Relaxed structures from a DFT study of these cases:
- (cyclopentadienyl)tris(dimethylamido)hafnium adsorbed on a full inhibitor layer of butanal (bound by butanal → C4H7O* + ½ H2; 3.8 per nm²) on bare Ru(0001)
- the reaction HfCp(NMe2)3 → C11H22HfN3* + H* (by C-H scission; HfCp(NMe2)3 = (cyclopentadienyl)tris(dimethylamido)hafnium) at a full inhibitor layer of butanal (bound by butanal → C4H7O* + ½ H2; 3.8 per nm²) on bare Ru(0001)
- the reaction HfCp(NMe2)3 → Hf(C5H5)(NMe2)2* + NMe2* (HfCp(NMe2)3 = (cyclopentadienyl)tris(dimethylamido)hafnium) at a full inhibitor layer of butanal (bound by butanal → C4H7O* + ½ H2; 3.8 per nm²) on bare Ru(0001)
- the reaction [C4H7O]* + HfCp(NMe2)3 → NMe2* + [C4H7O]Hf(C5H5)(NMe2)2* (HfCp(NMe2)3 = (cyclopentadienyl)tris(dimethylamido)hafnium) at a full inhibitor layer of butanal (bound by butanal → C4H7O* + ½ H2; 3.8 per nm²) on bare Ru(0001)
- (cyclopentadienyl)tris(dimethylamido)hafnium adsorbed on a full inhibitor layer of butanal (bound by butanal → C4H7O* + ½ H2; 3.8 per nm²), less one molecule per cell, on bare Ru(0001)
- the reaction HfCp(NMe2)3 → C11H22HfN3* + H* (by C-H scission; HfCp(NMe2)3 = (cyclopentadienyl)tris(dimethylamido)hafnium) at a full inhibitor layer of butanal (bound by butanal → C4H7O* + ½ H2; 3.8 per nm²), less one molecule per cell, on bare Ru(0001)
- the reaction [C4H7O]* + HfCp(NMe2)3 → NMe2* + [C4H7O]Hf(C5H5)(NMe2)2* (HfCp(NMe2)3 = (cyclopentadienyl)tris(dimethylamido)hafnium) at a full inhibitor layer of butanal (bound by butanal → C4H7O* + ½ H2; 3.8 per nm²), less one molecule per cell, on bare Ru(0001)
- the reaction HfCp(NMe2)3 → Hf(C5H5)(NMe2)2* + NMe2* (HfCp(NMe2)3 = (cyclopentadienyl)tris(dimethylamido)hafnium) at a full inhibitor layer of butanal (bound by butanal → C4H7O* + ½ H2; 3.8 per nm²), less one molecule per cell, on bare Ru(0001)

They can include metastable forms and reference structures, such as a clean host or a free molecule. Learned potentials proposed many of the starting structures, and made any amorphous part.

A slab (C20H35O5Ru100), relaxed in r2SCAN+rVV10 with the first 50 atoms held:
160
Lattice="13.485 0 0 -6.7425 11.6784 0 0 0 25" pbc="T T F"
Ru 0 1.557 6
Ru 2.697 1.557 6
Ru 5.394 1.557 6
Ru 8.091 1.557 6
Ru 10.788 1.557 6
Ru -1.349 3.893 6
Ru 1.348 3.893 6
Ru 4.045 3.893 6
Ru 6.742 3.893 6
Ru 9.439 3.893 6
Ru -2.697 6.229 6
Ru 0 6.229 6
Ru 2.697 6.229 6
Ru 5.394 6.229 6
Ru 8.091 6.229 6
Ru -4.046 8.564 6
Ru -1.349 8.564 6
Ru 1.348 8.564 6
Ru 4.045 8.564 6
Ru 6.742 8.564 6
Ru -5.394 10.9 6
Ru -2.697 10.9 6
Ru 0 10.9 6
Ru 2.697 10.9 6
Ru 5.394 10.9 6
Ru 1.348 0.779 8.126
Ru 4.045 0.779 8.126
Ru 6.742 0.779 8.126
Ru 9.439 0.779 8.126
Ru 12.136 0.779 8.126
Ru 0 3.114 8.126
Ru 2.697 3.114 8.126
Ru 5.394 3.114 8.126
Ru 8.091 3.114 8.126
Ru 10.788 3.114 8.126
Ru -1.349 5.45 8.126
Ru 1.348 5.45 8.126
Ru 4.045 5.45 8.126
Ru 6.742 5.45 8.126
Ru 9.439 5.45 8.126
Ru -2.697 7.786 8.126
Ru 0 7.786 8.126
Ru 2.697 7.786 8.126
Ru 5.394 7.786 8.126
Ru 8.091 7.786 8.126
Ru -4.046 10.121 8.126
Ru -1.349 10.121 8.126
Ru 1.348 10.121 8.126
Ru 4.045 10.121 8.126
Ru 6.742 10.121 8.126
Ru 5.384 1.561 10.238
Ru 10.779 1.555 10.239
Ru 1.346 3.891 10.235
Ru 9.444 3.889 10.25
Ru -2.707 6.235 10.243
Ru 0.009 6.214 10.233
Ru 2.685 6.236 10.249
Ru 5.405 6.218 10.223
Ru -1.357 8.56 10.232
Ru 4.043 8.568 10.246
Ru 6.756 8.557 10.235
Ru -0.001 10.891 10.242
Ru 5.387 10.886 10.247
Ru 2.698 1.542 10.262
Ru -0.001 1.559 10.26
Ru 8.097 1.551 10.252
Ru -1.355 3.885 10.27
Ru 4.05 3.88 10.256
Ru 6.733 3.893 10.256
Ru 8.082 6.237 10.256
Ru -4.059 8.567 10.269
Ru 1.356 8.556 10.254
Ru -5.396 10.888 10.275
Ru -2.712 10.903 10.271
Ru 2.684 10.901 10.297
Ru 1.339 0.734 12.293
Ru 6.739 0.776 12.282
Ru 12.138 0.783 12.275
Ru 2.694 3.095 12.29
Ru 5.41 3.118 12.329
Ru 10.771 3.113 12.328
Ru 8.088 3.157 12.275
Ru -1.373 5.447 12.279
Ru 1.37 5.44 12.311
Ru 4.068 5.445 12.267
Ru 6.779 5.453 12.285
Ru 9.395 5.47 12.28
Ru -0.042 7.737 12.33
Ru -2.709 7.794 12.322
Ru 2.728 7.79 12.303
Ru 8.109 7.766 12.308
Ru -4.074 10.1 12.309
Ru -1.304 10.113 12.277
Ru 1.28 10.109 12.326
Ru 4.1 10.119 12.304
Ru 6.693 10.122 12.342
Ru 4.025 0.757 12.404
Ru 9.402 0.777 12.39
Ru 0.021 3.073 12.366
Ru 5.372 7.738 12.35
O -0.156 9.804 14.118
O 5.316 9.893 14.128
C 5.328 1.424 14.247
H 2.375 3.282 14.218
C 1.336 3.788 14.187
C -1.245 7.618 14.209
H -2.217 8.208 14.221
H 6.256 0.773 14.321
C 10.438 1.623 14.347
O 5.509 2.731 14.334
O 10.552 2.935 14.347
O 1.357 5.092 14.337
H -1.488 5.408 14.301
C 4.347 7.643 14.279
H 3.338 8.138 14.318
H 3.996 5.483 14.429
C -0.103 8.474 14.371
C 5.44 8.567 14.375
H 11.374 1.035 14.487
C 0.252 2.925 14.545
C 4.086 0.814 14.606
C 9.217 0.936 14.595
H 1.396 1.091 14.569
H 8.402 1.622 14.84
H 3.39 1.571 14.963
H -0.605 3.423 14.997
C -1.344 6.31 14.962
C 4.415 6.33 15.026
H 0.711 8.151 15.023
H 6.315 8.287 14.965
H -2.083 10.456 14.96
H -0.261 0.897 15.084
C 0.587 1.581 15.149
H 3.367 10.751 15.148
H 5.464 6.065 15.194
H 1.608 10.753 15.206
H -3.77 10.81 15.292
H -3.462 6.449 15.378
C -2.749 11.205 15.385
C 2.496 11.352 15.423
H -0.396 6.096 15.458
C -2.525 6.293 15.923
H 2.576 6.556 16.141
C 3.633 6.365 16.335
H -2.592 5.335 16.441
C 1.031 1.701 16.608
H 1.918 2.333 16.699
H -2.423 7.09 16.664
C 9.284 0.003 16.917
H 3.71 5.41 16.858
C -2.392 11.411 16.859
H 5.391 0.053 16.956
H 1.258 0.721 17.031
H 4.02 7.151 16.987
H 8.417 0.598 17.215
H 10.18 0.577 17.164
H 0.238 2.156 17.207
H 3.722 0.498 17.32
H -2.515 10.484 17.424
H 2.546 10.769 17.518

A slab (C31H58HfN3O5Ru100), relaxed in r2SCAN+rVV10 with the first 50 atoms held:
198
Lattice="13.485 0 0 -6.7425 11.6784 0 0 0 30" pbc="T T F"
Ru 0 1.557 6
Ru 2.697 1.557 6
Ru 5.394 1.557 6
Ru 8.091 1.557 6
Ru 10.788 1.557 6
Ru -1.349 3.893 6
Ru 1.348 3.893 6
Ru 4.045 3.893 6
Ru 6.742 3.893 6
Ru 9.439 3.893 6
Ru -2.697 6.229 6
Ru 0 6.229 6
Ru 2.697 6.229 6
Ru 5.394 6.229 6
Ru 8.091 6.229 6
Ru -4.046 8.564 6
Ru -1.349 8.564 6
Ru 1.348 8.564 6
Ru 4.045 8.564 6
Ru 6.742 8.564 6
Ru -5.394 10.9 6
Ru -2.697 10.9 6
Ru 0 10.9 6
Ru 2.697 10.9 6
Ru 5.394 10.9 6
Ru 1.348 0.779 8.126
Ru 4.045 0.779 8.126
Ru 6.742 0.779 8.126
Ru 9.439 0.779 8.126
Ru 12.136 0.779 8.126
Ru 0 3.114 8.126
Ru 2.697 3.114 8.126
Ru 5.394 3.114 8.126
Ru 8.091 3.114 8.126
Ru 10.788 3.114 8.126
Ru -1.349 5.45 8.126
Ru 1.348 5.45 8.126
Ru 4.045 5.45 8.126
Ru 6.742 5.45 8.126
Ru 9.439 5.45 8.126
Ru -2.697 7.786 8.126
Ru 0 7.786 8.126
Ru 2.697 7.786 8.126
Ru 5.394 7.786 8.126
Ru 8.091 7.786 8.126
Ru -4.046 10.121 8.126
Ru -1.349 10.121 8.126
Ru 1.348 10.121 8.126
Ru 4.045 10.121 8.126
Ru 6.742 10.121 8.126
Ru 5.392 1.555 10.237
Ru 10.778 1.563 10.227
Ru 1.351 3.889 10.242
Ru 9.449 3.888 10.244
Ru 2.691 6.23 10.247
Ru 5.389 6.212 10.23
Ru 8.081 6.226 10.232
Ru 6.75 8.549 10.228
Ru -1.354 8.561 10.234
Ru 4.041 8.56 10.235
Ru 5.386 10.888 10.234
Ru 2.705 1.541 10.27
Ru 8.084 1.537 10.264
Ru 0.007 1.56 10.268
Ru -1.354 3.881 10.264
Ru 4.044 3.867 10.27
Ru 6.712 3.89 10.257
Ru -2.702 6.234 10.252
Ru 0.006 6.217 10.255
Ru -4.04 8.56 10.268
Ru 1.351 8.558 10.252
Ru -5.401 10.899 10.266
Ru -2.702 10.911 10.282
Ru -0.02 10.903 10.251
Ru 2.688 10.905 10.261
Ru 1.346 0.752 12.285
Ru 6.714 0.773 12.292
Ru 12.135 0.776 12.262
Ru 2.704 3.094 12.315
Ru 5.36 3.095 12.309
Ru 8.055 3.09 12.256
Ru 10.776 3.081 12.334
Ru -1.382 5.424 12.274
Ru 1.36 5.435 12.319
Ru 4.075 5.414 12.283
Ru 6.777 5.432 12.329
Ru 9.36 5.444 12.31
Ru 0.029 7.76 12.302
Ru 2.71 7.802 12.303
Ru 8.088 7.79 12.271
Ru -4.07 10.119 12.298
Ru -1.32 10.1 12.315
Ru 1.356 10.117 12.273
Ru 4.095 10.117 12.273
Ru 6.678 10.129 12.308
Ru 9.384 0.737 12.386
Ru 0.012 3.088 12.375
Ru -2.684 7.743 12.381
Ru 5.353 7.745 12.357
Ru 4.05 0.776 12.575
N 8.065 5.382 14.014
C -1.214 8.376 14.123
O 5.226 9.923 14.104
H 7.657 3.269 14.207
C 4.235 7.673 14.243
H -0.163 7.825 14.155
H 3.227 8.185 14.24
C 10.422 1.331 14.281
O 10.587 2.656 14.324
C 1.197 3.882 14.305
H -4.714 9.654 14.301
O -1.159 9.67 14.343
H 11.337 0.715 14.419
H 2.194 3.349 14.371
O 1.249 5.191 14.361
H -1.132 5.74 14.37
H 8.25 7.466 14.413
C 5.331 8.595 14.363
H 3.775 5.559 14.53
C -2.299 7.534 14.537
C 9.179 0.7 14.586
C 0.028 3.116 14.582
H 2.57 10.21 14.603
C 3.533 0.565 14.682
C 4.905 0.992 14.683
H 5.66 0.209 14.761
H -0.325 0.981 14.782
H -0.835 3.717 14.848
C 7.992 4.159 14.798
H 2.876 1.409 14.88
H 8.408 1.404 14.898
H -2.797 5.462 14.915
C 8.103 6.505 14.936
C -1.95 6.146 15.011
H 6.157 8.335 15.026
C 4.217 6.414 15.083
H -3.056 8.052 15.123
H -5.726 10.884 15.071
C -4.84 10.265 15.222
H 8.952 3.902 15.253
H 5.242 6.112 15.319
C 2.346 11.035 15.291
C 0.093 1.815 15.355
O 5.272 2.13 15.392
H 1.134 1.534 15.528
H 7.172 6.572 15.508
C -3.587 11.047 15.544
H 7.21 4.236 15.562
H 8.933 6.404 15.648
H -2.743 10.359 15.582
H 1.304 10.883 15.591
H -5.058 9.539 16.014
H 2.36 6.851 16.099
H 4.316 10.789 16.154
H 2.666 2.703 16.383
C -1.404 6.126 16.439
C 3.394 6.606 16.354
H 11.784 2.135 16.517
H -0.496 6.727 16.515
C 3.286 10.906 16.494
H -3.708 11.459 16.555
C -0.644 1.921 16.689
H -0.917 10.918 16.689
H -1.167 5.107 16.755
H 3.388 5.692 16.95
H 3.81 7.417 16.958
H 9.997 0.114 17.133
H -2.144 6.537 17.133
H 3.024 10.037 17.103
H -0.568 0.989 17.256
H -0.236 2.728 17.301
H 1.943 3.998 17.337
Hf 5.517 2.37 17.38
C 2.535 3.071 17.399
H 8.058 0.463 17.522
H 8.85 4.506 17.496
H 7.029 5.963 17.547
C -0.825 11.54 17.567
H 8.663 2.768 17.716
N 6.861 3.872 17.8
H 5.394 5.384 17.91
C 7.098 0.507 18.008
H 1.936 2.336 17.958
N 3.822 3.295 18.015
C 8.284 3.738 18.043
C 6.45 5.228 18.125
H -2.877 11.513 18.437
C 4.89 0.169 18.487
H 8.53 3.864 19.109
C 6.799 1.2 19.206
H 6.626 5.458 19.188
H 3.187 4.81 19.335
C 3.673 3.823 19.355
C 5.434 0.995 19.497
H 7.489 1.793 19.786
H 4.643 3.944 19.842
H 3.052 3.167 19.985
H 4.894 1.404 20.338

A slab (C31H58HfN3O5Ru100), relaxed in r2SCAN+rVV10 with the first 50 atoms held:
198
Lattice="13.485 0 0 -6.7425 11.6784 0 0 0 30" pbc="T T F"
Ru 0 1.557 6
Ru 2.697 1.557 6
Ru 5.394 1.557 6
Ru 8.091 1.557 6
Ru 10.788 1.557 6
Ru -1.349 3.893 6
Ru 1.348 3.893 6
Ru 4.045 3.893 6
Ru 6.742 3.893 6
Ru 9.439 3.893 6
Ru -2.697 6.229 6
Ru 0 6.229 6
Ru 2.697 6.229 6
Ru 5.394 6.229 6
Ru 8.091 6.229 6
Ru -4.046 8.564 6
Ru -1.349 8.564 6
Ru 1.348 8.564 6
Ru 4.045 8.564 6
Ru 6.742 8.564 6
Ru -5.394 10.9 6
Ru -2.697 10.9 6
Ru 0 10.9 6
Ru 2.697 10.9 6
Ru 5.394 10.9 6
Ru 1.348 0.779 8.126
Ru 4.045 0.779 8.126
Ru 6.742 0.779 8.126
Ru 9.439 0.779 8.126
Ru 12.136 0.779 8.126
Ru 0 3.114 8.126
Ru 2.697 3.114 8.126
Ru 5.394 3.114 8.126
Ru 8.091 3.114 8.126
Ru 10.788 3.114 8.126
Ru -1.349 5.45 8.126
Ru 1.348 5.45 8.126
Ru 4.045 5.45 8.126
Ru 6.742 5.45 8.126
Ru 9.439 5.45 8.126
Ru -2.697 7.786 8.126
Ru 0 7.786 8.126
Ru 2.697 7.786 8.126
Ru 5.394 7.786 8.126
Ru 8.091 7.786 8.126
Ru -4.046 10.121 8.126
Ru -1.349 10.121 8.126
Ru 1.348 10.121 8.126
Ru 4.045 10.121 8.126
Ru 6.742 10.121 8.126
Ru 5.39 1.551 10.241
Ru 10.777 1.562 10.227
Ru 1.349 3.891 10.24
Ru 9.446 3.89 10.244
Ru 2.692 6.231 10.247
Ru 5.385 6.214 10.231
Ru 8.079 6.225 10.238
Ru 6.752 8.549 10.233
Ru -1.354 8.559 10.231
Ru 4.045 8.561 10.241
Ru -0.016 10.902 10.246
Ru 5.392 10.889 10.233
Ru 2.696 1.548 10.254
Ru 8.083 1.537 10.262
Ru 0.006 1.562 10.271
Ru -1.351 3.88 10.266
Ru 4.044 3.869 10.263
Ru 6.713 3.891 10.26
Ru -2.707 6.232 10.257
Ru 0.006 6.216 10.252
Ru -4.041 8.555 10.273
Ru 1.352 8.558 10.251
Ru -5.402 10.903 10.257
Ru -2.69 10.904 10.264
Ru 2.687 10.904 10.263
Ru 1.348 0.766 12.28
Ru 6.72 0.77 12.287
Ru 12.129 0.783 12.266
Ru 2.708 3.102 12.314
Ru 5.357 3.097 12.306
Ru 8.049 3.087 12.257
Ru 10.774 3.09 12.323
Ru -1.377 5.422 12.275
Ru 1.369 5.439 12.315
Ru 4.077 5.412 12.276
Ru 6.766 5.432 12.343
Ru 9.348 5.44 12.326
Ru 0.034 7.755 12.298
Ru 2.714 7.805 12.307
Ru 8.083 7.787 12.28
Ru -4.072 10.109 12.295
Ru -1.303 10.092 12.312
Ru 1.353 10.12 12.273
Ru 4.098 10.127 12.269
Ru 6.677 10.13 12.322
Ru 9.391 0.737 12.387
Ru 0.015 3.086 12.39
Ru -2.684 7.728 12.38
Ru 5.35 7.741 12.377
Ru 4.023 0.76 12.494
N 8.033 5.366 14.047
H -0.153 7.783 14.144
C -1.207 8.336 14.112
H -4.592 10.037 14.085
O 5.327 9.983 14.08
H 7.692 3.237 14.225
H 3.276 8.327 14.236
C 10.454 1.403 14.274
O 10.571 2.726 14.322
C 1.22 3.886 14.29
H -1.119 5.697 14.347
C 4.257 7.771 14.282
C 5.392 8.649 14.348
O -1.147 9.628 14.343
H 11.397 0.813 14.395
H 2.21 3.337 14.369
O 1.289 5.197 14.354
C 3.195 0.344 14.48
H 8.216 7.446 14.476
C -2.289 7.487 14.526
C 9.244 0.714 14.589
C 0.043 3.14 14.6
C 4.56 0.749 14.667
H 2.485 1.108 14.785
H -0.81 3.761 14.848
C 7.922 4.145 14.832
H -1.445 11.638 14.769
H -0.179 0.989 14.912
H 8.436 1.373 14.911
H -2.775 5.416 14.926
H 3.504 5.853 14.918
H 3.241 10.399 14.858
C -3.967 10.619 14.852
C -1.93 6.104 14.999
C 8.085 6.476 14.987
H 6.211 8.373 15.012
H -3.08 10.02 15.031
H -3.049 7.99 15.123
H 1.544 10.595 15.244
C 4.182 6.635 15.279
C 2.529 11.075 15.328
O 4.877 1.873 15.389
H 8.847 3.929 15.376
H 5.168 6.173 15.395
C 0.113 1.892 15.462
H 7.066 4.203 15.519
H 7.166 6.527 15.584
H 8.93 6.361 15.679
H -5.938 10.889 15.739
H 1.147 1.719 15.774
C -4.938 10.572 16.037
H 3.465 3.963 16.444
C -1.352 6.104 16.415
H -5.011 9.555 16.433
H 11.696 2.203 16.463
H -0.438 6.701 16.459
H 2.648 7.555 16.502
C 3.671 7.182 16.613
C -0.743 2.03 16.719
H -1.114 5.09 16.744
H -2.187 10.481 16.716
H 1.788 3.533 16.792
H -4.595 11.232 16.839
C 2.941 11.249 16.793
H 0.331 11.306 16.849
H 4 11.509 16.851
H 4.296 8.014 16.95
H -2.074 6.532 17.117
H 9.124 0.373 17.283
H 12.807 1.129 17.335
H 8.064 2.526 17.322
H -0.407 2.874 17.326
C 2.76 3.734 17.255
Hf 4.997 1.919 17.403
H 3.67 6.421 17.391
H 2.782 10.33 17.363
C -1.767 11.055 17.525
H 8.192 4.265 17.574
C -0.423 11.489 17.599
C 7.7 3.353 17.938
N 6.256 3.473 17.876
H 2.647 4.645 17.859
N 3.221 2.618 18.068
H 6.228 5.581 18.052
C 5.846 4.683 18.564
H 4.762 4.759 18.616
C -2.434 11.497 18.685
C 6.487 0.509 18.819
H 1.32 2.017 18.772
H -3.474 11.332 18.916
H 8.052 3.193 18.97
C 2.294 2.363 19.146
H 7.399 0.96 19.176
C 5.238 0.528 19.483
H 6.234 4.712 19.595
H 2.108 3.28 19.724
H 2.683 1.614 19.833
H 5.034 1.007 20.43

A slab (C20H35O5Ru100), relaxed in r2SCAN+rVV10 with the first 50 atoms held:
160
Lattice="13.485 0 0 -6.7425 11.6784 0 0 0 25" pbc="T T F"
Ru 0 1.557 6
Ru 2.697 1.557 6
Ru 5.394 1.557 6
Ru 8.091 1.557 6
Ru 10.788 1.557 6
Ru -1.349 3.893 6
Ru 1.348 3.893 6
Ru 4.045 3.893 6
Ru 6.742 3.893 6
Ru 9.439 3.893 6
Ru -2.697 6.229 6
Ru 0 6.229 6
Ru 2.697 6.229 6
Ru 5.394 6.229 6
Ru 8.091 6.229 6
Ru -4.046 8.564 6
Ru -1.349 8.564 6
Ru 1.348 8.564 6
Ru 4.045 8.564 6
Ru 6.742 8.564 6
Ru -5.394 10.9 6
Ru -2.697 10.9 6
Ru 0 10.9 6
Ru 2.697 10.9 6
Ru 5.394 10.9 6
Ru 1.348 0.779 8.126
Ru 4.045 0.779 8.126
Ru 6.742 0.779 8.126
Ru 9.439 0.779 8.126
Ru 12.136 0.779 8.126
Ru 0 3.114 8.126
Ru 2.697 3.114 8.126
Ru 5.394 3.114 8.126
Ru 8.091 3.114 8.126
Ru 10.788 3.114 8.126
Ru -1.349 5.45 8.126
Ru 1.348 5.45 8.126
Ru 4.045 5.45 8.126
Ru 6.742 5.45 8.126
Ru 9.439 5.45 8.126
Ru -2.697 7.786 8.126
Ru 0 7.786 8.126
Ru 2.697 7.786 8.126
Ru 5.394 7.786 8.126
Ru 8.091 7.786 8.126
Ru -4.046 10.121 8.126
Ru -1.349 10.121 8.126
Ru 1.348 10.121 8.126
Ru 4.045 10.121 8.126
Ru 6.742 10.121 8.126
Ru 2.688 1.557 10.237
Ru 5.403 1.552 10.247
Ru 8.086 1.565 10.243
Ru 10.798 1.553 10.227
Ru 9.434 3.879 10.25
Ru 5.403 6.212 10.232
Ru -1.347 8.561 10.234
Ru 4.042 8.566 10.238
Ru 6.755 8.556 10.237
Ru -2.691 10.88 10.234
Ru 2.698 10.887 10.24
Ru 5.38 10.893 10.248
Ru -0.005 1.559 10.271
Ru -1.35 3.879 10.276
Ru 1.349 3.889 10.263
Ru 4.045 3.879 10.255
Ru 6.732 3.883 10.28
Ru -2.704 6.238 10.255
Ru 0.004 6.22 10.256
Ru 2.684 6.231 10.258
Ru 8.07 6.234 10.252
Ru -4.056 8.557 10.267
Ru 1.349 8.553 10.269
Ru -5.41 10.896 10.271
Ru -0.014 10.906 10.254
Ru 4.002 0.734 12.332
Ru 9.398 0.742 12.34
Ru 1.354 0.773 12.301
Ru 6.771 0.793 12.305
Ru 12.146 0.783 12.279
Ru 2.765 3.114 12.299
Ru 5.34 3.116 12.339
Ru 10.719 3.117 12.323
Ru 8.132 3.157 12.325
Ru -1.376 5.446 12.269
Ru 1.313 5.441 12.335
Ru 4.06 5.452 12.276
Ru 6.76 5.451 12.295
Ru 9.4 5.485 12.271
Ru 0.004 7.764 12.311
Ru 2.714 7.801 12.314
Ru 8.08 7.75 12.303
Ru -4.076 10.097 12.29
Ru -1.321 10.111 12.314
Ru 1.358 10.115 12.276
Ru 4.099 10.134 12.305
Ru 6.68 10.128 12.332
Ru -0.032 3.094 12.397
Ru 5.376 7.745 12.354
Ru -2.708 7.763 12.378
O 3.932 2.834 14.134
O 9.39 2.893 14.132
O 5.218 9.896 14.145
C 2.871 0.625 14.236
H 1.891 1.175 14.233
C 4.268 7.635 14.244
H -0.358 7.872 14.232
C -1.364 8.454 14.19
C 8.371 0.661 14.275
H 7.372 1.172 14.312
H 3.252 8.134 14.271
O -1.27 9.755 14.339
H -4.072 10.103 14.313
C 4.002 1.501 14.369
C 9.478 1.566 14.369
O 0.943 5.253 14.356
H 3.906 5.472 14.404
C 5.348 8.57 14.384
C 0.799 3.948 14.498
H 1.252 10.196 14.483
C -0.438 3.265 14.588
H -1.453 5.829 14.555
C -2.506 7.674 14.563
H -1.326 3.886 14.684
H 12.419 1.199 14.827
H 1.703 3.401 14.795
H 4.836 1.179 14.996
H 10.336 1.254 14.966
H -3.164 5.67 14.988
C 4.305 6.327 15.004
H 6.202 8.295 15.007
C -3.915 10.993 14.985
C -2.275 6.299 15.124
H -3.297 8.241 15.051
C 1.69 11.045 15.056
H 5.346 6.064 15.218
H 2.74 10.78 15.221
C -0.521 1.982 15.38
H -2.936 10.791 15.422
H 0.482 1.581 15.527
H -6.014 10.975 15.53
H 2.417 6.569 16.026
C -5.035 10.907 16.013
H -0.133 11.331 16.183
C 3.462 6.376 16.275
C 0.923 11.129 16.372
H -4.989 9.955 16.547
H 11.297 2.612 16.624
C -1.855 6.318 16.594
H 1.79 0.033 16.749
C -1.182 2.201 16.739
H -0.927 6.88 16.719
H 3.511 5.425 16.808
H 3.823 7.166 16.938
H 0.989 10.189 16.924
H 8.07 0.25 16.997
H -1.692 5.305 16.966
H -2.625 6.789 17.21
H 12.227 1.263 17.295
H -0.603 2.907 17.339
